Relaxed surfaces of Sn2ZrSe4 (Pbam)

Miller indices refer to the conventional cell with roughly a = 8.0 Å, b = 12.8 Å, c = 3.9 Å. A slab's termination, or an adsorbate's site, needn't be the most stable one. Unless it was free, the lattice is the bulk crystal's, which may come from another functional.

A (201) slab (32 Se, 16 Sn and 8 Zr atoms), relaxed in r2SCAN+rVV10:
56
Lattice="11.1342 0 0 0 12.8748 0 0 0 24.5723" pbc="T T F"
Sn 4.28 1.922 7.614
Sn 9.848 4.515 7.614
Se 6.89 2.503 7.712
Se 1.323 3.934 7.712
Se 10.436 7.073 8.344
Se 4.869 12.239 8.344
Se 10.011 0.576 8.67
Se 4.444 5.862 8.67
Se 2.339 8.87 8.723
Se 7.906 10.443 8.723
Zr 7.436 0.2 8.845
Zr 1.869 6.237 8.845
Sn 5.018 8.469 8.891
Sn 10.585 10.843 8.891
Sn 1.007 2.214 10.214
Sn 6.574 4.223 10.214
Se 3.826 2.458 10.253
Se 9.393 3.979 10.253
Zr 9.867 6.542 10.911
Zr 4.3 12.77 10.911
Se 7.259 6.992 11.013
Se 1.692 12.32 11.013
Se 7.003 0.449 11.337
Se 1.435 5.989 11.337
Se 10.417 9.168 11.401
Se 4.85 10.144 11.401
Sn 2.01 8.77 11.47
Sn 7.577 10.542 11.47
Sn 9.466 2.333 13.102
Sn 3.899 4.104 13.102
Se 1.059 2.731 13.171
Se 6.626 3.707 13.171
Se 4.473 6.886 13.236
Se 10.04 12.426 13.236
Se 4.217 0.554 13.559
Se 9.784 5.883 13.559
Zr 1.609 0.105 13.662
Zr 7.176 6.333 13.662
Se 7.65 8.896 14.32
Se 2.083 10.416 14.32
Sn 10.469 8.652 14.358
Sn 4.902 10.661 14.358
Sn 6.458 2.032 15.682
Sn 0.891 4.405 15.682
Zr 4.04 6.638 15.728
Zr 9.607 12.675 15.728
Se 9.137 2.432 15.85
Se 3.57 4.005 15.85
Se 1.465 7.013 15.903
Se 7.032 12.299 15.903
Se 1.04 0.635 16.229
Se 6.607 5.802 16.229
Se 4.585 8.941 16.86
Se 10.153 10.371 16.86
Sn 7.195 8.36 16.958
Sn 1.628 10.953 16.958

A (150) slab (40 Se, 20 Sn and 10 Zr atoms), relaxed in r2SCAN+rVV10 with the first 38 atoms held:
70
Lattice="3.8961 0 0 0 41.7982 0 0 0 30.2106" pbc="T T F"
Sn 0 14.986 12.416
Se 1.948 16.891 12.4
Se 1.948 21.079 12.373
Se 0 11.26 12.585
Se 0 7.474 12.727
Zr 1.948 9.367 12.656
Zr 1.948 30.266 12.656
Se 1.948 1.843 12.912
Sn 0 3.748 12.895
Se 1.948 39.453 12.938
Sn 0 27.112 13.693
Se 0 31.758 13.822
Se 0 36.34 13.938
Sn 0 40.987 14.068
Se 1.948 24.457 14.849
Se 1.948 28.646 14.823
Sn 0 22.552 14.866
Se 0 18.826 15.034
Zr 1.948 16.933 15.105
Zr 1.948 37.832 15.105
Se 0 15.04 15.176
Sn 0 11.315 15.345
Se 1.948 5.221 15.388
Se 1.948 9.41 15.361
Sn 0 34.678 16.143
Se 0 39.325 16.272
Se 0 2.109 16.388
Sn 0 6.755 16.518
Sn 0 30.119 17.315
Se 1.948 32.024 17.299
Se 1.948 36.212 17.273
Se 0 26.393 17.484
Zr 1.948 3.601 17.555
Se 0 22.607 17.626
Zr 1.948 24.5 17.555
Se 1.948 12.788 17.837
Se 1.948 16.976 17.811
Sn 0 18.881 17.795
Se 1.948 1.827 7.49
Sn 0 41.756 7.61
Se 1.948 24.347 8.025
Se 0 21.27 9.019
Sn 0 25.83 9.2
Sn 0 7.495 10.008
Se 1.948 9.382 9.957
Zr 1.948 1.861 10.207
Se 0 3.753 10.154
Zr 1.948 22.748 10.177
Se 0 41.768 10.301
Se 1.948 31.842 10.47
Sn 0 19.628 11.177
Se 0 24.222 11.387
Se 0 28.752 11.506
Sn 0 33.345 11.622
Sn 0 0.522 18.589
Se 0 5.115 18.704
Se 0 9.645 18.824
Sn 0 14.239 19.033
Se 1.948 2.025 19.741
Se 0 33.897 19.91
Zr 1.948 11.119 20.033
Zr 1.948 32.006 20.004
Se 0 30.114 20.057
Sn 0 26.371 20.203
Se 1.948 24.485 20.254
Sn 0 8.037 21.011
Se 0 12.596 21.191
Se 1.948 9.519 22.185
Sn 0 33.909 22.601
Se 1.948 32.04 22.72

A (221) slab (40 Se, 20 Sn and 10 Zr atoms), relaxed in r2SCAN+rVV10 with the first 24 atoms held:
70
Lattice="11.1342 0 0 5.4532 14.0264 0 0 0 28.3734" pbc="T T F"
Se 7.251 3.687 12.025
Sn 14.9 12.152 11.964
Se 6.42 12.755 12.087
Se 11.987 13.962 12.609
Sn 2.029 4.753 12.855
Sn 3.88 0.438 12.964
Se 10.509 5.256 13.21
Se 4.942 6.463 13.732
Se 9.792 1.505 13.794
Sn 7.596 7.066 13.855
Se 12.818 8.402 14.063
Zr 7.158 2.044 14.187
Zr 4.318 9.057 14.187
Se 6.952 9.712 14.31
Sn 12.173 11.047 14.519
Se 4.524 2.583 14.579
Se 14.828 11.65 14.642
Se 9.26 12.858 15.163
Sn 10.437 3.649 15.409
Sn 6.606 13.36 15.519
Se 7.783 4.152 15.764
Se 7.066 0.4 16.349
Se 2.215 5.359 16.286
Sn 4.87 5.962 16.409
Se 1.14 2.449 7.409
Sn 9.688 2.783 7.853
Se 10.456 8.765 8.66
Sn 13.076 9.287 8.791
Se 7.394 10.613 9.046
Se 4.27 3.712 9.301
Zr 1.656 3.913 9.411
Sn 6.824 13.278 9.372
Se 9.433 13.753 9.372
Se 12.581 11.705 9.509
Se 10.193 4.8 9.564
Zr 9.977 11.25 9.641
Se 9.338 1.07 10.003
Sn 6.625 1.522 10.369
Sn 4.746 5.99 10.446
Se 13.203 6.372 10.553
Se 7.681 7.565 11.175
Sn 10.34 8.028 11.322
Se 1.369 2.444 11.495
Se 4.388 9.499 11.498
Zr 9.82 3.123 11.633
Zr 7.004 10.155 11.64
Se 9.695 10.666 12.107
Se 10.075 7.448 16.266
Zr 4.496 0.965 16.74
Zr 12.766 7.958 16.733
Se 1.813 1.644 16.878
Se 4.247 8.614 16.876
Sn 9.429 10.085 17.052
Se 12.089 10.549 17.198
Se 6.566 11.742 17.82
Sn 15.023 12.124 17.928
Sn 7.692 2.565 18.004
Se 4.978 3.017 18.37
Zr 9.792 6.864 18.732
Se 9.577 13.314 18.81
Se 7.189 6.409 18.864
Zr 1.527 0.174 18.962
Se 10.337 4.361 19.002
Sn 12.946 4.836 19.001
Se 10.047 0.375 19.073
Se 12.376 7.501 19.328
Sn 6.693 8.827 19.583
Se 9.314 9.349 19.714
Sn 4.628 1.304 20.52
Se 2.042 1.639 20.964

A (140) slab (32 Se, 16 Sn and 8 Zr atoms), relaxed in r2SCAN+rVV10 with the first 29 atoms held:
56
Lattice="3.8961 0 0 0 34.3192 0 0 0 30.3104" pbc="T T F"
Zr 1.948 22.117 11.813
Sn 0 18.897 12.623
Se 1.948 31.26 12.751
Se 1.948 1.121 13.024
Sn 0 3.022 13.143
Se 0 23.522 13.084
Se 0 6.75 13.241
Zr 1.948 8.644 13.305
Se 0 10.537 13.37
Sn 0 14.265 13.467
Se 0 28.084 13.527
Se 1.948 16.166 13.587
Se 1.948 20.346 13.86
Sn 0 32.71 13.987
Zr 1.948 29.489 14.797
Sn 0 26.269 15.607
Se 1.948 4.313 15.734
Se 1.948 8.493 16.007
Sn 0 10.394 16.127
Se 0 30.894 16.067
Se 0 14.123 16.224
Zr 1.948 16.016 16.289
Se 0 17.909 16.353
Se 0 1.137 16.51
Sn 0 21.637 16.451
Se 1.948 23.539 16.57
Se 1.948 27.718 16.843
Sn 0 5.763 16.971
Zr 1.948 2.542 17.781
Se 1.948 1.498 7.615
Sn 0 33.944 7.598
Se 1.948 23.839 9.747
Zr 1.948 1.333 10.326
Se 0 33.76 10.283
Se 0 3.224 10.41
Sn 0 6.965 10.531
Se 1.948 8.851 10.615
Se 0 20.682 10.573
Sn 0 25.258 11
Sn 0 33.718 18.592
Se 1.948 11.554 18.856
Se 0 3.97 19.034
Se 1.948 15.844 18.988
Sn 0 17.748 19.052
Se 0 21.422 19.185
Zr 1.948 23.319 19.266
Se 0 25.206 19.314
Se 0 8.364 19.593
Se 1.948 0.814 19.849
Sn 0 12.932 20.135
Zr 1.948 9.736 20.922
Sn 0 6.588 21.64
Se 1.948 23.145 21.978
Sn 0 25.018 22.001
Se 0 11.136 22.173
Se 1.948 7.973 22.935

A (001) slab (24 Se, 12 Sn and 6 Zr atoms), relaxed in r2SCAN+rVV10:
42
Lattice="7.9532 0 0 0 12.8748 0 0 0 26.6882" pbc="T T F"
Se 3.287 4.188 7.087
Se 4.667 8.687 7.087
Zr 3.977 6.437 8.019
Sn 1.553 4.195 9.123
Sn 6.4 8.68 9.123
Sn 5.038 1.821 9.475
Sn 2.915 11.054 9.475
Se 2.006 0.673 9.62
Se 5.914 5.999 9.602
Se 2.039 6.876 9.602
Se 5.947 12.202 9.62
Zr 0 0 11.236
Se 7.001 2.54 11.295
Se 3.274 3.825 11.331
Se 4.679 9.05 11.331
Se 0.952 10.334 11.295
Zr 3.977 6.437 11.627
Se 1.817 0.592 13.316
Sn 1.367 4.35 13.259
Sn 6.586 8.525 13.259
Se 6.136 12.283 13.316
Sn 5.344 2.087 13.429
Se 5.794 5.845 13.373
Se 2.159 7.029 13.373
Sn 2.609 10.787 13.429
Zr 0 0 15.062
Se 7.251 2.612 15.357
Se 3.024 3.897 15.393
Se 4.929 8.978 15.393
Se 0.702 10.263 15.357
Zr 3.977 6.437 15.453
Se 1.937 0.438 17.086
Se 5.982 5.765 17.069
Se 1.971 7.11 17.069
Se 6.016 12.437 17.086
Sn 1.061 4.617 17.213
Sn 6.892 8.258 17.213
Sn 5.53 2.242 17.565
Sn 2.424 10.632 17.565
Zr 0 0 18.669
Se 7.263 2.249 19.601
Se 0.69 10.625 19.601

A (231) slab (40 Se, 20 Sn and 10 Zr atoms), relaxed in r2SCAN+rVV10 with the first 29 atoms held:
70
Lattice="11.1342 0 0 -2.9544 15.3448 0 0 0 28.2943" pbc="T T F"
Se 6.42 11.013 11.595
Zr 7.158 0.102 11.883
Se 4.942 4.535 12.17
Se 0.853 12.116 12.311
Se 4.524 0.568 12.36
Sn 7.596 5.11 12.391
Sn -1.801 12.553 12.745
Se 1.684 6.391 12.819
Zr 4.318 7.017 13.05
Se 6.952 7.642 13.281
Sn 10.437 1.481 13.355
Sn 1.039 8.924 13.709
Se 4.111 13.466 13.741
Se 7.783 1.918 13.789
Se 3.693 9.499 13.93
Zr 1.477 13.932 14.218
Se 2.215 3.021 14.505
Se -1.874 10.602 14.646
Sn 4.87 3.595 14.726
Se -1.157 14.398 14.695
Sn 6.606 11.039 15.08
Se 10.091 4.877 15.154
Zr 1.591 5.503 15.385
Se 4.225 6.128 15.616
Sn 4.756 15.312 15.69
Sn 9.447 7.41 16.044
Se 5.056 0.403 16.124
Se 1.385 11.952 16.076
Se 0.967 7.984 16.265
Se 9.515 0.236 7.564
Se -0.211 8.207 7.672
Sn 6.94 0.452 8.108
Se 7.057 9.49 8.215
Zr -1.639 9.934 8.796
Sn 6.776 12.133 9.038
Se -1.682 12.469 8.954
Se 1.553 1.064 9.666
Zr 10.085 1.259 9.817
Se 7.763 6.089 9.834
Sn -0.66 6.824 9.922
Se 3.636 13.709 9.916
Se 7.471 2.104 10.16
Sn 0.935 14.113 10.394
Se 4.328 7.927 10.487
Zr 6.881 8.419 10.764
Sn 1.987 3.134 11.188
Se -1.533 9.085 11.19
Se 10.454 3.434 11.394
Sn 3.808 10.515 11.374
Se 6.838 14.764 11.598
Zr -1.219 12.433 16.543
Se 10.578 1.532 16.702
Se 7.267 13.073 16.812
Sn 2.065 2.117 17.087
Se 6.57 9.054 17.064
Sn 3.902 9.434 17.228
Se 7.362 3.459 17.349
Zr 9.942 4.012 17.768
Se 1.531 4.649 17.902
Sn 1.923 13.786 18.03
Se -1.537 10.422 18.276
Sn 6.743 5.708 18.371
Se -0.763 14.184 18.547
Se 9.308 6.466 18.64
Zr 6.986 11.246 18.612
Se 4.383 11.522 18.713
Sn 10.078 0.591 19.157
Se 10.273 2.923 20.15
Sn -1.047 12.061 20.346
Se 7.516 12.242 20.883

A (011) slab (24 Se, 12 Sn and 6 Zr atoms), relaxed in r2SCAN+rVV10 with the first 16 atoms held:
42
Lattice="7.9532 0 0 0 13.4513 0 0 0 25.8062" pbc="T T F"
Se 7.079 0.759 10.848
Se 3.103 2.017 11.229
Sn 2.681 9.32 11.404
Se 6.174 10.572 11.782
Zr 3.977 4.469 11.971
Se 1.779 11.817 12.159
Sn 5.272 13.069 12.538
Se 4.851 6.92 12.713
Se 0.874 8.179 13.094
Sn 1.295 2.03 13.268
Se 5.756 3.282 13.647
Zr 0 10.63 13.835
Se 2.198 4.527 14.024
Sn 6.658 5.779 14.403
Se 7.079 13.081 14.577
Se 3.103 0.889 14.958
Se 3.061 3.699 7.124
Sn 2.899 10.963 7.668
Se 4.714 7.961 8.481
Se 1.677 13.141 8.499
Zr 3.867 5.569 8.615
Se 5.564 11.778 8.571
Sn 5.092 0.873 8.992
Sn 1.456 3.033 9.169
Se 1.063 9.479 9.181
Se 5.803 4.546 9.921
Zr 0.018 11.776 10.03
Se 2.013 5.528 10.353
Sn 6.442 7.243 10.443
Sn 2.465 7.856 15.363
Se 5.989 9.571 15.453
Zr 3.995 3.322 15.776
Se 1.827 10.553 15.886
Se 5.039 5.62 16.625
Sn 5.433 12.066 16.637
Sn 1.116 0.774 16.814
Se 1.588 3.321 17.235
Zr 7.843 9.53 17.192
Se 5.653 1.958 17.307
Se 0.738 7.138 17.325
Sn 6.876 4.136 18.138
Se 7.038 11.4 18.682
